Relaxed structures from a DFT study of an adlayer of CH3O on Si-terminated ZrSi2(021) (axes c < a < b)

They can include metastable forms and reference structures, such as a clean host or a free molecule. Learned potentials proposed many of the starting structures, and made any amorphous part.

A slab (C8H24O8Si36Zr18), relaxed in rev-vdW-DF2 with the first 30 atoms held:
94
Lattice="9.9472 0 0 -3.7619 9.2084 0 0 0 27.5" pbc="T T F"
Si 2.498 0.55 6
Si 4.559 3.619 6
Si 6.621 6.689 6
Si 7.399 1.712 6.352
Si -0.487 4.781 6.352
Si 1.575 7.851 6.352
Zr 9.669 0.187 7.045
Zr 1.783 3.256 7.045
Zr 3.845 6.326 7.045
Zr 4.782 1.242 7.301
Zr 6.844 4.311 7.301
Zr -1.041 7.381 7.301
Si -0.833 2.787 7.993
Si 1.229 5.856 7.993
Si 3.291 8.926 7.993
Si 2.007 0.879 8.345
Si 4.068 3.949 8.345
Si 6.13 7.018 8.345
Si 5.917 2.707 9.291
Si -1.969 5.777 9.291
Si 0.093 8.846 9.291
Si 8.756 0.8 9.642
Si 0.871 3.869 9.642
Si 2.932 6.939 9.642
Zr 3.141 2.345 10.335
Zr 5.202 5.414 10.335
Zr -2.683 8.484 10.335
Zr 6.14 0.33 10.591
Zr 8.202 3.4 10.591
Zr 0.316 6.469 10.591
Si 2.552 4.961 11.23
Si 4.618 8.038 11.249
Si 0.482 1.899 11.264
Si 5.457 2.993 11.616
Si -2.36 6.067 11.63
Si -0.367 9.11 11.612
Si 7.296 1.816 12.616
Si 1.513 7.911 12.557
Si -0.623 4.857 12.782
Si 2.23 2.924 12.944
Si 4.295 6.017 12.904
Si -3.565 9.078 12.936
Zr 4.575 1.303 13.521
Zr 6.603 4.463 13.545
Zr -1.175 7.466 13.66
Zr 1.771 5.552 13.841
Zr 3.798 8.683 13.925
Zr -0.393 2.44 14.023
Si 1.972 0.865 14.239
Si 4.024 3.928 14.279
Si 6.044 7.031 14.262
Si 1.296 8.085 14.886
Si 6.377 2.326 15.239
O 7.95 1.358 15.464
O 2.995 4.592 15.577
O 5.14 7.676 15.621
O 1.144 1.43 15.682
Si 7.875 4.925 15.824
O -1.365 6.537 15.884
O -0.665 3.907 15.994
H 9.361 0.786 16.845
H 2.81 0.918 16.809
C 8.329 1.132 16.839
C 1.982 1.641 16.827
H 2.421 2.646 16.812
H 1.198 4.31 16.799
H 4.641 4.998 16.788
C 3.547 5.098 16.804
O 5.923 2.487 16.864
H 3.252 6.151 16.916
C 5.559 7.54 16.985
H -1.294 8.277 16.982
C 0.179 4.119 17.139
C -0.986 7.229 17.077
H 5.018 0.629 17.201
H 5.939 6.531 17.167
H 0.11 7.201 17.205
H 6.363 8.257 17.213
H 7.662 0.382 17.279
H 8.242 2.068 17.399
O 7.255 4.981 17.384
H 4.703 7.735 17.645
H 1.39 1.496 17.746
C 5.329 1.547 17.735
H 3.152 4.511 17.653
H -0.171 4.978 17.724
H 0.163 3.233 17.788
H -1.487 6.785 17.949
H 4.443 2.003 18.212
H 6.036 1.264 18.537
H 7.78 3.379 18.63
C 7.249 4.343 18.631
H 6.21 4.148 18.945
H 7.729 4.995 19.387

A slab (C8H24O8Si36Zr18), relaxed in rev-vdW-DF2 with the first 30 atoms held:
94
Lattice="9.9472 0 0 -3.7619 9.2084 0 0 0 27.5" pbc="T T F"
Si 2.498 0.55 6
Si 4.559 3.619 6
Si 6.621 6.689 6
Si 7.399 1.712 6.352
Si -0.487 4.781 6.352
Si 1.575 7.851 6.352
Zr 9.669 0.187 7.045
Zr 1.783 3.256 7.045
Zr 3.845 6.326 7.045
Zr 4.782 1.242 7.301
Zr 6.844 4.311 7.301
Zr -1.041 7.381 7.301
Si -0.833 2.787 7.993
Si 1.229 5.856 7.993
Si 3.291 8.926 7.993
Si 2.007 0.879 8.345
Si 4.068 3.949 8.345
Si 6.13 7.018 8.345
Si 5.917 2.707 9.291
Si -1.969 5.777 9.291
Si 0.093 8.846 9.291
Si 8.756 0.8 9.642
Si 0.871 3.869 9.642
Si 2.932 6.939 9.642
Zr 3.141 2.345 10.335
Zr 5.202 5.414 10.335
Zr -2.683 8.484 10.335
Zr 6.14 0.33 10.591
Zr 8.202 3.4 10.591
Zr 0.316 6.469 10.591
Si 0.498 1.906 11.247
Si 2.562 4.972 11.252
Si 4.615 8.027 11.266
Si 5.462 3.014 11.628
Si -2.406 6.085 11.63
Si -0.349 9.129 11.642
Si 7.289 1.755 12.619
Si -0.594 4.848 12.6
Si 1.438 7.975 12.699
Si 2.29 3.016 12.944
Si 4.306 5.986 12.942
Si -3.558 9.076 12.968
Zr 6.668 4.433 13.532
Zr 4.604 1.403 13.596
Zr -1.209 7.471 13.639
Zr -0.386 2.467 13.923
Zr 1.667 5.583 13.885
Zr 3.798 8.585 13.965
Si 1.991 1.004 14.234
Si 6.121 7.005 14.231
Si 3.934 4.083 14.498
Si -0.847 4.953 15.087
Si 6.61 2.268 15.266
O 8.053 1.195 15.497
O 1.055 1.617 15.602
O 2.04 7.455 15.569
O 5.226 7.556 15.631
Si 0.919 8.885 15.677
O -0.523 7.941 15.91
H -2.471 8.366 16.479
H 1.645 3.369 16.557
H 2.659 5.76 16.591
C 1.668 2.281 16.718
O -1.41 5.266 16.69
H 4.671 5.863 16.726
H 9.374 0.272 16.784
H 2.719 1.966 16.819
C 2.144 6.708 16.811
C 5.309 6.752 16.823
C 8.482 0.896 16.856
O 6.569 2.745 16.874
C -1.486 8.219 16.941
H 4.63 3.509 17.037
H 6.346 6.412 16.967
O 5.027 0.227 17.227
H 1.13 6.489 17.177
H 7.667 0.373 17.378
H 8.703 1.831 17.38
H -1.215 9.129 17.49
H 1.106 2.021 17.63
C 5.522 3.278 17.649
H 2.709 7.276 17.562
H -1.53 7.361 17.623
H 4.986 7.361 17.683
H 0.167 4.452 17.816
C -0.911 4.687 17.878
H -1.46 3.76 18.123
H 5.872 4.208 18.13
H 5.235 2.558 18.433
C 1.069 9.043 18.573
H -1.055 5.398 18.713
H 0.634 8.037 18.679
H 4.158 0.553 19.074
H 2.037 9.06 19.103

A slab (C9H27O9Si36Zr18), relaxed in rev-vdW-DF2 with the first 30 atoms held:
99
Lattice="9.9472 0 0 -3.7619 9.2084 0 0 0 27.5" pbc="T T F"
Si 2.498 0.55 6
Si 4.559 3.619 6
Si 6.621 6.689 6
Si 7.399 1.712 6.352
Si -0.487 4.781 6.352
Si 1.575 7.851 6.352
Zr 9.669 0.187 7.045
Zr 1.783 3.256 7.045
Zr 3.845 6.326 7.045
Zr 4.782 1.242 7.301
Zr 6.844 4.311 7.301
Zr -1.041 7.381 7.301
Si -0.833 2.787 7.993
Si 1.229 5.856 7.993
Si 3.291 8.926 7.993
Si 2.007 0.879 8.345
Si 4.068 3.949 8.345
Si 6.13 7.018 8.345
Si 5.917 2.707 9.291
Si -1.969 5.777 9.291
Si 0.093 8.846 9.291
Si 8.756 0.8 9.642
Si 0.871 3.869 9.642
Si 2.932 6.939 9.642
Zr 3.141 2.345 10.335
Zr 5.202 5.414 10.335
Zr -2.683 8.484 10.335
Zr 6.14 0.33 10.591
Zr 8.202 3.4 10.591
Zr 0.316 6.469 10.591
Si 2.55 4.955 11.226
Si 4.611 8.042 11.243
Si 0.487 1.902 11.275
Si 5.503 2.946 11.635
Si -2.403 6.105 11.61
Si -0.325 9.167 11.621
Si -0.625 4.849 12.612
Si 1.474 7.904 12.58
Si 7.275 1.791 12.808
Si 4.307 6.03 12.874
Si 2.261 2.895 12.962
Si -3.568 9.127 12.979
Zr 6.635 4.485 13.51
Zr -1.181 7.541 13.543
Zr 4.654 1.304 13.679
Zr 1.665 5.498 13.87
Zr 3.732 8.491 13.897
Zr -0.342 2.554 14.033
Si 4.041 4.023 14.21
Si 6.128 7.042 14.245
Si 1.995 0.885 14.349
Si 1.266 7.949 15.086
Si -1.364 5.524 15.297
O 0.115 4.424 15.45
O 3.043 4.586 15.542
O 5.141 7.539 15.595
O 1.05 1.503 15.706
O 5.457 1.898 15.842
Si 6.634 3.217 15.82
O 8.123 2.304 15.964
H 7.204 0.432 16.136
H 8.996 0.501 16.355
C 8.057 1.011 16.558
H 1.491 3.633 16.742
C 3.532 5.198 16.743
H 3.316 6.27 16.701
H 3.991 0.833 16.793
C 0.572 4.207 16.805
H 4.606 5.018 16.847
O 0.856 7.849 16.777
O -1.696 5.634 16.937
C 5.599 7.434 16.946
C 4.603 1.721 16.981
H 1.814 0.208 17.14
C 1.348 1.204 17.073
H 3.966 2.606 17.122
H 5.947 6.412 17.144
H 6.438 8.12 17.116
H 0.764 5.179 17.277
H -0.194 3.658 17.366
O 6.33 3.741 17.389
H 2.044 1.94 17.497
H 7.889 1.078 17.648
H 3.02 4.752 17.613
H 4.774 7.688 17.629
H 0.425 1.222 17.667
H -1.213 7.527 17.657
H 2.694 8.316 17.677
H 5.193 1.566 17.896
C 1.683 7.938 17.912
C -1.452 6.512 18.006
H 1.798 6.948 18.394
H 8.101 3.49 18.469
C 7.007 3.518 18.601
H -0.6 6.157 18.617
H -2.343 6.537 18.658
H 1.232 8.619 18.657
H 6.686 2.568 19.074
H 6.771 4.338 19.299

A slab (C9H27O9Si36Zr18), relaxed in rev-vdW-DF2 with the first 30 atoms held:
99
Lattice="9.9472 0 0 -3.7619 9.2084 0 0 0 27.5" pbc="T T F"
Si 2.498 0.55 6
Si 4.559 3.619 6
Si 6.621 6.689 6
Si 7.399 1.712 6.352
Si -0.487 4.781 6.352
Si 1.575 7.851 6.352
Zr 9.669 0.187 7.045
Zr 1.783 3.256 7.045
Zr 3.845 6.326 7.045
Zr 4.782 1.242 7.301
Zr 6.844 4.311 7.301
Zr -1.041 7.381 7.301
Si -0.833 2.787 7.993
Si 1.229 5.856 7.993
Si 3.291 8.926 7.993
Si 2.007 0.879 8.345
Si 4.068 3.949 8.345
Si 6.13 7.018 8.345
Si 5.917 2.707 9.291
Si -1.969 5.777 9.291
Si 0.093 8.846 9.291
Si 8.756 0.8 9.642
Si 0.871 3.869 9.642
Si 2.932 6.939 9.642
Zr 3.141 2.345 10.335
Zr 5.202 5.414 10.335
Zr -2.683 8.484 10.335
Zr 6.14 0.33 10.591
Zr 8.202 3.4 10.591
Zr 0.316 6.469 10.591
Si 0.489 1.885 11.226
Si 2.549 4.972 11.243
Si 4.61 8.04 11.274
Si 5.482 3.035 11.61
Si -2.387 6.098 11.621
Si -0.32 9.085 11.636
Si 7.261 1.78 12.612
Si -0.588 4.835 12.58
Si 1.452 7.93 12.808
Si 2.245 2.96 12.874
Si 4.317 6.057 12.978
Si -3.562 9.034 12.961
Zr 4.574 1.415 13.51
Zr 6.705 4.471 13.543
Zr -1.169 7.443 13.68
Zr -0.396 2.428 13.87
Zr 1.67 5.421 13.897
Zr 3.782 8.693 14.032
Si 1.98 0.953 14.209
Si 4.066 3.972 14.245
Si 6.119 7.024 14.348
Si -0.795 4.877 15.087
Si 6.523 2.455 15.297
O 8.001 1.355 15.45
O 0.983 1.514 15.542
O 3.079 4.469 15.595
O 5.173 7.641 15.705
Si 4.575 0.148 15.821
O -0.367 8.04 15.842
O 2.302 8.443 15.963
H 1.382 6.571 16.134
H 3.175 6.639 16.353
C 2.236 7.15 16.555
H 9.378 0.565 16.742
C 1.474 2.123 16.743
H 1.261 3.197 16.701
C 8.458 1.139 16.805
H 2.547 1.942 16.847
O -1.203 4.767 16.777
H -1.824 6.968 16.8
O 6.19 2.566 16.936
C 3.536 4.365 16.946
C -1.204 7.849 16.991
H 3.884 3.344 17.146
H 4.375 5.051 17.116
H 5.938 6.348 17.14
C 5.474 7.345 17.071
H -1.833 8.735 17.158
H 8.649 2.111 17.276
H 7.693 0.589 17.366
O 4.274 0.669 17.391
H 6.173 8.081 17.492
H 0.961 1.679 17.613
H 2.711 4.62 17.629
H 2.068 7.215 17.646
H 6.673 4.46 17.656
H 0.628 5.25 17.684
H 4.552 7.367 17.668
C -0.378 4.857 17.914
H -0.6 7.676 17.894
C 6.433 3.445 18.005
H -0.251 3.866 18.389
H 6.049 0.405 18.463
C 4.956 0.448 18.601
H 7.284 3.091 18.617
H 5.541 3.471 18.655
H -0.839 5.527 18.663
H 0.865 8.713 19.082
H 4.735 1.275 19.295

A slab (C9H27O9Si36Zr18), relaxed in rev-vdW-DF2 with the first 30 atoms held:
99
Lattice="9.9472 0 0 -3.7619 9.2084 0 0 0 27.5" pbc="T T F"
Si 2.498 0.55 6
Si 4.559 3.619 6
Si 6.621 6.689 6
Si 7.399 1.712 6.352
Si -0.487 4.781 6.352
Si 1.575 7.851 6.352
Zr 9.669 0.187 7.045
Zr 1.783 3.256 7.045
Zr 3.845 6.326 7.045
Zr 4.782 1.242 7.301
Zr 6.844 4.311 7.301
Zr -1.041 7.381 7.301
Si -0.833 2.787 7.993
Si 1.229 5.856 7.993
Si 3.291 8.926 7.993
Si 2.007 0.879 8.345
Si 4.068 3.949 8.345
Si 6.13 7.018 8.345
Si 5.917 2.707 9.291
Si -1.969 5.777 9.291
Si 0.093 8.846 9.291
Si 8.756 0.8 9.642
Si 0.871 3.869 9.642
Si 2.932 6.939 9.642
Zr 3.141 2.345 10.335
Zr 5.202 5.414 10.335
Zr -2.683 8.484 10.335
Zr 6.14 0.33 10.591
Zr 8.202 3.4 10.591
Zr 0.316 6.469 10.591
Si 2.551 4.96 11.23
Si 4.618 8.042 11.233
Si 0.489 1.904 11.269
Si 5.5 2.955 11.635
Si -2.403 6.105 11.62
Si -0.321 9.161 11.623
Si -0.626 4.851 12.618
Si 1.476 7.909 12.579
Si 7.278 1.797 12.786
Si 4.308 6.02 12.873
Si 2.263 2.914 12.955
Si -3.559 9.12 12.978
Zr 6.632 4.481 13.534
Zr -1.163 7.548 13.563
Zr 4.662 1.314 13.671
Zr 1.657 5.514 13.89
Zr 3.746 8.493 13.857
Zr -0.344 2.548 14.014
Si 4.025 4.034 14.244
Si 6.129 7.034 14.249
Si 2.003 0.9 14.322
Si 1.331 7.971 15.097
Si -1.406 5.489 15.313
O 0.067 4.406 15.482
O 2.997 4.604 15.564
O 5.095 7.447 15.586
O 1.077 1.53 15.688
O 5.479 1.849 15.845
Si 6.655 3.161 15.808
H 7.165 0.368 15.938
O 8.138 2.229 15.907
H 8.995 0.387 16.037
C 8.072 0.876 16.344
H 3.823 0.932 16.594
H 1.406 3.569 16.786
C 0.494 4.157 16.837
C 3.451 5.149 16.811
O 1.639 8.132 16.803
C 4.494 1.749 16.877
H 4.536 5.03 16.892
O -1.493 6.135 16.863
H 3.157 6.205 16.868
C 1.281 1.135 17.045
H 3.919 2.683 16.959
C 5.488 7.398 16.957
H 1.698 0.115 17.079
H 5.815 6.384 17.209
H 6.326 8.079 17.151
H 0.688 5.115 17.334
H 7.96 0.804 17.439
H -0.29 3.6 17.369
O 6.486 3.679 17.414
H 0.325 1.161 17.587
H 1.981 1.815 17.554
H 2.983 4.595 17.643
H 4.626 7.676 17.582
H -0.245 8.155 17.704
H 4.946 1.511 17.849
C 0.814 7.948 17.929
C -1.776 5.972 18.231
H 0.88 6.912 18.31
H 7.165 5.566 18.39
C 6.975 3.034 18.577
H 8.078 2.974 18.578
H 6.582 2.009 18.692
H -1.049 5.305 18.729
H -1.713 6.96 18.719
H 1.144 8.623 18.741
H 6.664 3.616 19.459

A slab (C9H27O9Si36Zr18), relaxed in rev-vdW-DF2 with the first 30 atoms held:
99
Lattice="9.9472 0 0 -3.7619 9.2084 0 0 0 27.5" pbc="T T F"
Si 2.498 0.55 6
Si 4.559 3.619 6
Si 6.621 6.689 6
Si 7.399 1.712 6.352
Si -0.487 4.781 6.352
Si 1.575 7.851 6.352
Zr 9.669 0.187 7.045
Zr 1.783 3.256 7.045
Zr 3.845 6.326 7.045
Zr 4.782 1.242 7.301
Zr 6.844 4.311 7.301
Zr -1.041 7.381 7.301
Si -0.833 2.787 7.993
Si 1.229 5.856 7.993
Si 3.291 8.926 7.993
Si 2.007 0.879 8.345
Si 4.068 3.949 8.345
Si 6.13 7.018 8.345
Si 5.917 2.707 9.291
Si -1.969 5.777 9.291
Si 0.093 8.846 9.291
Si 8.756 0.8 9.642
Si 0.871 3.869 9.642
Si 2.932 6.939 9.642
Zr 3.141 2.345 10.335
Zr 5.202 5.414 10.335
Zr -2.683 8.484 10.335
Zr 6.14 0.33 10.591
Zr 8.202 3.4 10.591
Zr 0.316 6.469 10.591
Si 0.49 1.897 11.265
Si 2.552 4.966 11.265
Si 4.614 8.036 11.265
Si 5.495 2.989 11.616
Si -2.39 6.059 11.616
Si -0.328 9.128 11.616
Si 7.318 1.767 12.632
Si -0.568 4.836 12.632
Si 1.494 7.906 12.632
Si 2.245 2.945 12.939
Si 4.307 6.015 12.939
Si -3.578 9.084 12.939
Zr 4.606 1.353 13.528
Zr 6.667 4.423 13.529
Zr -1.218 7.492 13.529
Zr -0.369 2.48 13.969
Zr 1.693 5.549 13.969
Zr 3.755 8.619 13.969
Si 1.995 0.88 14.261
Si 4.056 3.95 14.26
Si 6.119 7.019 14.261
Si 6.479 2.338 15.307
Si -1.407 5.408 15.307
Si 0.655 8.478 15.307
O 8.023 1.31 15.483
O 0.137 4.38 15.483
O 2.199 7.45 15.484
O 1.125 1.467 15.658
O 3.185 4.537 15.656
O 5.248 7.606 15.658
H 9.351 0.466 16.793
C 8.463 1.086 16.834
H 1.463 3.532 16.793
C 0.576 4.154 16.834
H 3.527 6.603 16.793
C 2.639 7.224 16.834
O 6.035 2.296 16.948
O -1.854 5.368 16.948
O 0.208 8.438 16.948
C 1.676 1.217 16.955
H 2.672 1.677 17.032
C 3.734 4.286 16.954
H 4.729 4.749 17.033
C 5.798 7.358 16.955
H -3.152 7.816 17.031
H 1.8 0.136 17.105
H 3.861 3.205 17.102
H 5.92 6.277 17.108
H 8.701 2.047 17.311
H 0.815 5.114 17.312
H 2.877 8.184 17.314
H 7.671 0.597 17.416
H -0.218 3.666 17.415
H 1.846 6.734 17.415
H 1.017 1.632 17.729
H 3.073 4.698 17.728
H 5.14 7.776 17.729
H 4.944 0.818 17.892
H 6.938 3.93 17.883
H -0.885 6.96 17.891
C 6.399 3.003 18.121
C -1.474 6.062 18.124
C 0.588 9.132 18.125
H 3.441 0.22 18.678
H 5.485 3.242 18.694
H -2.383 6.354 18.68
H 7.033 2.372 18.772
H -0.887 5.401 18.788
H 1.17 8.468 18.791

A slab (C10H30O10Si36Zr18), relaxed in rev-vdW-DF2 with the first 30 atoms held:
104
Lattice="9.9472 0 0 -3.7619 9.2084 0 0 0 27.5" pbc="T T F"
Si 2.498 0.55 6
Si 4.559 3.619 6
Si 6.621 6.689 6
Si 7.399 1.712 6.352
Si -0.487 4.781 6.352
Si 1.575 7.851 6.352
Zr 9.669 0.187 7.045
Zr 1.783 3.256 7.045
Zr 3.845 6.326 7.045
Zr 4.782 1.242 7.301
Zr 6.844 4.311 7.301
Zr -1.041 7.381 7.301
Si -0.833 2.787 7.993
Si 1.229 5.856 7.993
Si 3.291 8.926 7.993
Si 2.007 0.879 8.345
Si 4.068 3.949 8.345
Si 6.13 7.018 8.345
Si 5.917 2.707 9.291
Si -1.969 5.777 9.291
Si 0.093 8.846 9.291
Si 8.756 0.8 9.642
Si 0.871 3.869 9.642
Si 2.932 6.939 9.642
Zr 3.141 2.345 10.335
Zr 5.202 5.414 10.335
Zr -2.683 8.484 10.335
Zr 6.14 0.33 10.591
Zr 8.202 3.4 10.591
Zr 0.316 6.469 10.591
Si 4.623 8.04 11.249
Si 0.487 1.892 11.256
Si 2.548 4.974 11.254
Si 5.487 2.993 11.592
Si -2.395 6.045 11.621
Si -0.316 9.135 11.594
Si 7.287 1.784 12.624
Si -0.646 4.824 12.73
Si 1.525 7.962 12.671
Si 2.192 2.926 12.936
Si -3.55 9.089 12.898
Si 4.292 6.046 12.958
Zr 4.573 1.382 13.545
Zr -1.181 7.529 13.459
Zr 6.593 4.417 13.598
Zr 1.683 5.546 13.865
Zr -0.422 2.397 13.985
Zr 3.839 8.665 13.979
Si 3.956 3.974 14.238
Si 6.176 7.049 14.243
Si 2.001 0.86 14.297
Si 6.308 2.287 15.411
O 0.132 7.267 15.428
O 7.887 1.304 15.54
O 2.976 4.543 15.607
Si 0.96 8.919 15.575
O 1.062 1.42 15.676
O 5.354 7.682 15.662
Si 7.79 4.425 15.816
O 2.525 8.188 15.837
O -0.494 3.88 15.858
H -1.597 6.397 16.09
H 3.522 6.551 16.538
C -0.743 6.955 16.509
H 1.247 3.339 16.76
H 9.181 0.434 16.863
C 8.264 1.012 16.898
C 3.448 4.227 16.917
C 2.718 7.209 16.855
C 1.457 1.061 17.002
O 5.835 2.187 17.016
C 0.334 3.862 17.021
H 4.484 4.579 17.028
H 5.64 6.137 17.035
H 1.807 6.61 16.99
C 5.737 7.231 16.956
H -1.136 7.869 16.959
H 3.452 3.136 17.059
H 6.786 7.488 17.146
H -2.356 9.18 17.126
O 4.228 0.035 17.153
H 2.493 1.373 17.19
H 0.596 4.883 17.325
H -0.232 6.381 17.291
H 7.469 0.44 17.391
H 8.414 1.948 17.454
O 7.529 4.543 17.477
H 0.786 1.516 17.738
H 2.816 4.704 17.681
H 5.122 7.713 17.727
H 2.976 7.684 17.813
H -0.171 3.367 17.864
C 5.772 2.619 18.339
H 5.658 3.709 18.422
C 0.705 8.855 18.48
H -2.292 6.298 18.601
H 0.609 7.766 18.642
C -2.107 5.212 18.671
H 4.899 2.148 18.823
H 1.708 9.162 18.822
H 6.679 2.333 18.909
H -1.057 5.063 18.979
H 3.723 0.146 19.129
H 7.195 4.814 19.475

A slab (C10H30O10Si36Zr18), relaxed in rev-vdW-DF2 with the first 30 atoms held:
104
Lattice="9.9472 0 0 -3.7619 9.2084 0 0 0 27.5" pbc="T T F"
Si 2.498 0.55 6
Si 4.559 3.619 6
Si 6.621 6.689 6
Si 7.399 1.712 6.352
Si -0.487 4.781 6.352
Si 1.575 7.851 6.352
Zr 9.669 0.187 7.045
Zr 1.783 3.256 7.045
Zr 3.845 6.326 7.045
Zr 4.782 1.242 7.301
Zr 6.844 4.311 7.301
Zr -1.041 7.381 7.301
Si -0.833 2.787 7.993
Si 1.229 5.856 7.993
Si 3.291 8.926 7.993
Si 2.007 0.879 8.345
Si 4.068 3.949 8.345
Si 6.13 7.018 8.345
Si 5.917 2.707 9.291
Si -1.969 5.777 9.291
Si 0.093 8.846 9.291
Si 8.756 0.8 9.642
Si 0.871 3.869 9.642
Si 2.932 6.939 9.642
Zr 3.141 2.345 10.335
Zr 5.202 5.414 10.335
Zr -2.683 8.484 10.335
Zr 6.14 0.33 10.591
Zr 8.202 3.4 10.591
Zr 0.316 6.469 10.591
Si 0.493 1.903 11.23
Si 2.552 4.971 11.224
Si 4.618 8.04 11.194
Si 5.454 3.015 11.649
Si -0.366 9.145 11.633
Si -2.357 6.059 11.657
Si 1.473 7.928 12.552
Si 7.217 1.855 12.695
Si -0.637 4.856 12.821
Si 4.279 6.008 12.889
Si -3.541 9.096 12.865
Si 2.259 2.944 12.955
Zr 4.614 1.312 13.622
Zr 6.638 4.479 13.736
Zr -1.133 7.508 13.662
Zr 1.753 5.575 13.844
Zr 3.772 8.634 13.783
Zr -0.385 2.368 13.894
Si 6.052 7.076 14.138
Si 1.971 0.893 14.223
Si 4.012 4.033 14.333
Si 1.425 7.984 15.047
O 5.161 7.845 15.441
O 0.827 1.382 15.511
O 2.873 4.562 15.628
O 7.975 1.489 15.653
O 5.305 1.644 15.823
Si 6.68 2.694 15.779
O -1.489 7.055 15.907
Si -2.134 5.427 16.121
H 3.328 1.878 16.25
H 1.627 3.028 16.439
H 4.92 6.062 16.416
C 4.669 7.113 16.565
H 3.588 7.266 16.621
H -0.985 8.889 16.643
C 1.08 2.123 16.701
O -0.743 4.595 16.672
H 9.218 0.268 16.755
C 4.269 1.784 16.793
O 1.549 8.335 16.757
H -2.723 8.475 16.807
C 8.305 0.837 16.906
C -1.696 8.091 16.878
C 3.095 4.705 17.031
H 0.122 2.411 17.129
H 7.473 0.177 17.181
H 4.165 4.635 17.261
H 4.248 0.89 17.428
H 1.633 1.512 17.435
H 4.419 2.676 17.404
O 6.735 3.08 17.435
H 2.704 5.667 17.366
O 7.038 5.886 17.53
H 5.155 7.468 17.486
H 2.584 3.91 17.592
H 0.735 6.605 17.578
H 8.463 1.583 17.689
C 1.225 7.544 17.871
H -1.521 7.718 17.894
C -0.462 4.53 18.066
H 0.613 4.36 18.215
H 6.176 1.312 18.448
H -1.017 3.701 18.538
H 2.138 7.308 18.455
C 6.45 2.361 18.629
H -0.734 5.459 18.591
H 0.547 8.094 18.554
H 5.498 5.07 18.659
C 6.487 5.55 18.76
H 5.62 2.847 19.169
H 7.333 2.376 19.292
H 7.127 4.871 19.345
H 6.35 6.479 19.347

A slab (C10H30O10Si36Zr18), relaxed in rev-vdW-DF2 with the first 30 atoms held:
104
Lattice="9.9472 0 0 -3.7619 9.2084 0 0 0 27.5" pbc="T T F"
Si 2.498 0.55 6
Si 4.559 3.619 6
Si 6.621 6.689 6
Si 7.399 1.712 6.352
Si -0.487 4.781 6.352
Si 1.575 7.851 6.352
Zr 9.669 0.187 7.045
Zr 1.783 3.256 7.045
Zr 3.845 6.326 7.045
Zr 4.782 1.242 7.301
Zr 6.844 4.311 7.301
Zr -1.041 7.381 7.301
Si -0.833 2.787 7.993
Si 1.229 5.856 7.993
Si 3.291 8.926 7.993
Si 2.007 0.879 8.345
Si 4.068 3.949 8.345
Si 6.13 7.018 8.345
Si 5.917 2.707 9.291
Si -1.969 5.777 9.291
Si 0.093 8.846 9.291
Si 8.756 0.8 9.642
Si 0.871 3.869 9.642
Si 2.932 6.939 9.642
Zr 3.141 2.345 10.335
Zr 5.202 5.414 10.335
Zr -2.683 8.484 10.335
Zr 6.14 0.33 10.591
Zr 8.202 3.4 10.591
Zr 0.316 6.469 10.591
Si 2.554 4.964 11.22
Si 4.616 8.041 11.234
Si 0.489 1.899 11.259
Si 5.498 2.952 11.62
Si -2.404 6.113 11.62
Si -0.328 9.149 11.638
Si -0.619 4.869 12.609
Si 1.412 7.924 12.698
Si 7.289 1.803 12.786
Si 2.254 2.928 12.902
Si 4.317 6.031 12.869
Si -3.554 9.11 12.999
Zr 6.63 4.464 13.506
Zr 4.662 1.371 13.616
Zr -1.203 7.537 13.613
Zr 1.689 5.469 13.871
Zr 3.743 8.503 13.865
Zr -0.324 2.571 13.984
Si 4.048 4.004 14.18
Si 2.007 0.973 14.329
Si 6.113 7.018 14.27
Si -1.537 5.35 15.293
Si 1.644 7.849 15.442
O 0.062 4.511 15.46
O 3.045 4.491 15.535
O 5.062 7.391 15.609
O 1.016 1.683 15.659
O -0.081 7.707 15.718
H 7.163 0.406 15.793
O 8.178 2.225 15.848
Si 6.692 3.163 15.792
H 9.009 0.361 15.872
O 5.46 1.929 15.935
C 8.098 0.857 16.211
H 2.968 0.277 16.442
H 3.537 2.066 16.64
H -1.799 8.041 16.735
C -0.78 8.431 16.717
H 1.418 3.763 16.797
C 0.521 4.373 16.816
H 4.649 4.865 16.798
C 3.561 4.999 16.767
H 3.306 6.058 16.848
O -1.749 5.884 16.857
C 4.55 1.931 17.041
C 5.41 7.369 16.99
C 0.957 1.45 17.066
O 2.143 8.104 17.09
H 0.748 5.367 17.218
H 6.222 8.076 17.208
H 0.912 0.382 17.299
H 7.987 0.717 17.297
H 5.754 6.369 17.275
O 6.667 3.675 17.416
H -0.258 3.895 17.421
H 0.055 1.923 17.463
H 4.633 0.978 17.577
H 1.832 1.881 17.58
H 3.118 4.444 17.612
H 4.525 7.653 17.575
H 4.76 2.759 17.725
H -0.32 8.318 17.709
C -1.819 5.871 18.252
H 1.04 6.855 18.384
C 1.86 7.593 18.373
H 8.193 2.773 18.525
C 7.095 2.906 18.522
H 6.634 1.903 18.552
H 7.116 5.606 18.591
H -1.575 6.875 18.641
H -1.113 5.157 18.71
H 2.754 7.099 18.8
H 1.578 8.418 19.057
H 6.817 3.436 19.449
